Relaxed surfaces of Cu2GeS3 (Cc)

Miller indices refer to the conventional cell with roughly a = 6.4 Å, b = 11.2 Å, c = 6.4 Å, beta = 109.1°. A slab's termination, or an adsorbate's site, needn't be the most stable one. Unless it was free, the lattice is the bulk crystal's, which may come from another functional.

A (001) slab (8 Cu, 4 Ge and 12 S atoms), relaxed in r2SCAN with the first 12 atoms held:
24
Lattice="6.4224 0 0 -3.2112 5.6061 0 0 0 24.089" pbc="T T F"
S -0.001 4.683 10.115
S -0.048 0.947 10.167
S 3.187 2.771 10.158
Ge 2.068 0.98 10.811
Cu -1.082 2.828 10.929
Cu 2.157 4.656 10.925
S 2.159 0.923 13.16
S -1.075 2.835 13.203
S 2.112 4.659 13.212
Ge -2.194 4.626 13.856
Cu 4.316 0.95 13.97
Cu 1.078 2.778 13.974
S 4.234 0.951 7.088
S 1.001 2.876 7.121
S -2.182 4.699 7.122
Ge -0.051 4.722 7.714
Cu -0.046 0.972 7.819
Cu 3.175 2.819 7.816
S -2.099 4.673 16.135
S 4.413 0.887 16.277
S 1.081 2.657 16.269
Cu 3.262 2.741 16.394
Cu 0.111 4.608 16.393
Ge 0.038 0.9 17.405

A (010) slab (8 Cu, 4 Ge and 12 S atoms), relaxed in r2SCAN:
24
Lattice="6.4224 0 0 -2.1025 6.0903 0 0 0 23.5063" pbc="T T F"
S 3.201 2.226 6.855
S -1.057 5.33 6.922
Ge 2.88 0.204 7.586
Cu 5.028 3.24 7.609
Cu 2.241 2.91 8.816
S 2.188 5.235 8.887
Cu -2.072 6.023 8.855
S 0.043 2.225 9.012
S 3.223 2.252 10.81
Ge 5.349 2.863 10.808
S -0.997 5.215 10.793
Cu 1.173 6.045 10.781
S 0.054 2.17 12.713
Cu 2.225 3 12.725
S 2.172 5.297 12.696
Ge 4.297 5.908 12.698
S -1.008 5.27 14.494
S 3.24 2.189 14.619
Cu -1.021 2.978 14.651
Cu 1.19 5.956 14.69
Cu 6.079 0.195 15.898
Ge 1.828 3.249 15.92
S -0.006 2.285 16.584
S 2.15 5.272 16.651

A (110) slab (16 Cu, 8 Ge and 24 S atoms), relaxed in r2SCAN with the first 18 atoms held:
48
Lattice="8.3516 0 0 -0.0273 9.8364 0 0 0 24.8171" pbc="T T F"
Ge 0.33 1.2 10.552
Ge 4.492 6.118 10.552
S 2.728 4.74 11.275
S 6.89 9.659 11.275
Cu 3.523 2.598 11.493
Cu 7.685 7.516 11.493
S 1.859 1.193 12.148
S 6.022 6.111 12.148
Cu 6.864 4.007 12.409
Cu 2.675 8.926 12.409
S 5.204 2.561 13.03
S 1.014 7.479 13.03
Cu 6.059 0.469 13.314
Cu 1.87 5.387 13.314
S 0.205 3.943 13.932
S 4.367 8.862 13.932
Cu 1.05 1.843 14.186
Cu 5.212 6.762 14.186
S 1.775 4.113 7.575
S 5.704 8.879 7.562
Cu 7.644 9.665 7.816
Cu 2.58 2.248 8.357
Cu 6.649 7.032 8.426
S 1.188 0.475 8.58
S 5.112 5.398 8.58
Cu 5.953 3.517 9.399
Cu 1.767 8.328 9.392
S 4.444 1.915 9.455
Ge 1.174 4.757 9.506
S 0.224 6.789 9.463
Ge 5.264 9.698 9.583
S 7.858 3.348 10.443
S 3.651 8.265 10.479
S 7.777 0.403 14.851
S 3.579 5.336 14.851
Ge 4.448 3.291 14.966
Ge 0.222 8.173 14.985
S 2.812 1.78 15.61
S 6.886 6.803 15.745
Ge 7.73 4.68 15.868
Ge 3.689 9.411 15.977
Cu 6.383 1.059 16.448
Cu 2.199 5.912 16.471
S 6.025 3.28 16.605
S 1.838 8.157 16.617
Cu 1.795 3.076 16.936
S 5.045 9.518 17.602
S 0.704 4.734 17.669

A (13-1) slab (16 Cu, 8 Ge and 24 S atoms), relaxed in r2SCAN with the first 24 atoms held:
48
Lattice="7.4668 0 0 1.8933 9.6525 0 0 0 24.1023" pbc="T T F"
S 1.835 0.557 10.113
S 3.711 3.79 10.135
S 1.859 6.961 10.112
S 5.553 0.516 10.173
S 7.429 3.72 10.154
S 5.593 6.998 10.165
Cu 1.871 2.685 10.927
Ge 5.46 2.707 10.947
Cu 3.734 5.928 10.92
Cu 7.467 5.898 10.879
Cu 1.888 9.101 10.901
Ge 5.478 9.089 10.873
S 1.841 2.734 13.207
S 5.575 2.696 13.155
S 3.695 5.904 13.215
S 7.444 5.945 13.156
S 5.571 9.108 13.197
S 1.853 9.178 13.177
Cu 3.716 1.634 13.921
Ge 1.727 4.824 13.915
Cu 5.604 4.837 13.943
Cu 7.449 1.663 13.962
Ge 3.602 8.095 13.99
Cu 7.48 8.073 13.969
S 3.655 7.949 7.042
S 3.678 1.565 7.125
S 7.453 1.624 7.089
S 5.589 4.816 7.064
S 7.46 8.016 7.073
S 1.83 4.786 7.182
Cu 5.548 0.545 7.676
Cu 1.87 0.483 7.764
Cu 3.81 3.634 7.816
Ge 7.362 3.724 7.783
Cu 5.579 6.955 7.817
Ge 1.812 7.027 7.861
S 3.766 1.588 16.22
S 7.322 1.739 16.235
S 1.864 4.833 16.192
S 3.736 8.108 16.224
S 5.689 4.869 16.256
S 7.477 8.268 16.276
Cu 1.774 0.688 16.392
Cu 3.811 3.763 16.381
Cu 1.791 7.034 16.396
Cu 5.679 7.05 16.409
Ge 7.406 3.807 17.426
Ge 5.519 0.644 17.482
